Relaxed structures: Ag2TcBr6

Sheets with different numbers of (0001) layers were taken from layered Ag2TcBr6, stacked as in the bulk. Indices refer to the conventional cell of the ordered crystal (R-3). Each sheet stands free in vacuum, and its atoms and in-plane lattice relaxed.

Ag2TcBr6 (R-3), relaxed in rVV10 (our DFT code):
{"group": "R-3", "cell": {"a": 6.992, "c": 17.064}, "sites": [["Ag", "6c", 0, 0, 0.3234], ["Br", "18f", 0.0154, 0.7098, 0.0857], ["Tc", "3a", 0, 0, 0]]}

Ag2TcBr6 (R-3), relaxed in optB88-vdW (SIESTA):
{"group": "R-3", "cell": {"a": 6.959, "c": 17.18}, "sites": [["Ag", "6c", 0, 0, 0.32], ["Br", "18f", 0.0206, 0.7128, 0.0854], ["Tc", "3a", 0, 0, 0]]}

A sheet of Ag2TcBr6 (R-3), 1 layer, relaxed in r2SCAN+rVV10 (our DFT code):
9
Lattice="6.8522 0 0 -3.4261 5.9342 0 0 0 15.9246" pbc="T T F"
Br 2.045 0 6.512
Br -1.022 1.771 6.512
Br 2.404 4.163 6.512
Tc 0 0 7.962
Ag 3.426 1.978 7.962
Ag 0 3.956 7.962
Br 4.807 0 9.412
Br 1.022 1.771 9.412
Br -2.404 4.163 9.412

A sheet of Ag2TcBr6 (R-3), 1 layer, relaxed in rVV10 (our DFT code):
9
Lattice="6.9802 0 0 -3.4901 6.0451 0 0 0 15.9246" pbc="T T F"
Br 2.078 0 6.489
Br -1.039 1.799 6.489
Br 2.451 4.246 6.489
Tc 0 0 7.962
Ag 3.49 2.015 7.962
Ag 0 4.03 7.962
Br 4.902 0 9.436
Br 1.039 1.799 9.436
Br -2.451 4.246 9.436

A sheet of Ag2TcBr6 (R-3), 1 layer, relaxed in optB88-vdW (SIESTA):
9
Lattice="6.9272 0 0 -3.4636 5.9992 0 0 0 15.9246" pbc="T T F"
Br 2.063 0 6.479
Br -1.032 1.787 6.479
Br 2.432 4.212 6.479
Tc 0 0 7.962
Ag 3.464 2 7.962
Ag 0 3.999 7.962
Br 4.864 0 9.446
Br 1.032 1.787 9.446
Br -2.432 4.212 9.446

A sheet of Ag2TcBr6 (R-3), 2 layers, relaxed in r2SCAN+rVV10 (our DFT code):
18
Lattice="6.851 0 0 -3.4255 5.9332 0 0 0 21.6113" pbc="T T F"
Br -0.973 1.791 6.484
Br 2.361 4.195 6.484
Br -1.388 5.881 6.484
Ag 3.426 1.978 7.806
Tc 0 0 7.971
Ag 0 3.955 8.012
Br 4.8 0.065 9.381
Br 1.082 1.744 9.381
Br 4.395 4.125 9.381
Br -1.082 2.212 12.23
Br 2.051 3.891 12.23
Br -0.97 5.764 12.23
Ag 0 0 13.6
Tc 0 3.955 13.64
Ag 3.426 1.978 13.805
Br 0.973 2.165 15.127
Br -2.038 4.008 15.127
Br 1.064 5.694 15.127

A sheet of Ag2TcBr6 (R-3), 2 layers, relaxed in rVV10 (our DFT code):
18
Lattice="6.9815 0 0 -3.4907 6.0461 0 0 0 21.6113" pbc="T T F"
Br -0.995 1.814 6.485
Br 2.417 4.277 6.485
Br -1.422 6.001 6.485
Ag 3.491 2.015 7.826
Tc 0 0 8.004
Ag 0 4.031 8.005
Br 4.893 0.061 9.427
Br 1.097 1.778 9.427
Br 4.482 4.207 9.427
Br -1.097 2.253 12.184
Br 2.088 3.969 12.184
Br -0.991 5.87 12.184
Ag 0 0 13.606
Tc 0 4.031 13.607
Ag 3.491 2.015 13.786
Br 0.995 2.216 15.127
Br -2.069 4.076 15.127
Br 1.074 5.8 15.127

A sheet of Ag2TcBr6 (R-3), 2 layers, relaxed in optB88-vdW (SIESTA):
18
Lattice="6.9368 0 0 -3.4684 6.0075 0 0 0 21.6113" pbc="T T F"
Br -0.957 1.822 6.458
Br 2.368 4.268 6.458
Br -1.412 5.925 6.458
Ag 3.468 2.002 7.745
Tc 0 0 7.977
Ag 0 4.005 8.058
Br 4.863 0.094 9.414
Br 1.118 1.749 9.414
Br 4.424 4.165 9.414
Br -1.118 2.256 12.197
Br 2.073 3.911 12.197
Br -0.955 5.848 12.197
Ag 0 0 13.554
Tc 0 4.005 13.635
Ag 3.468 2.002 13.867
Br 0.957 2.182 15.154
Br -2.057 4.088 15.154
Br 1.1 5.745 15.154
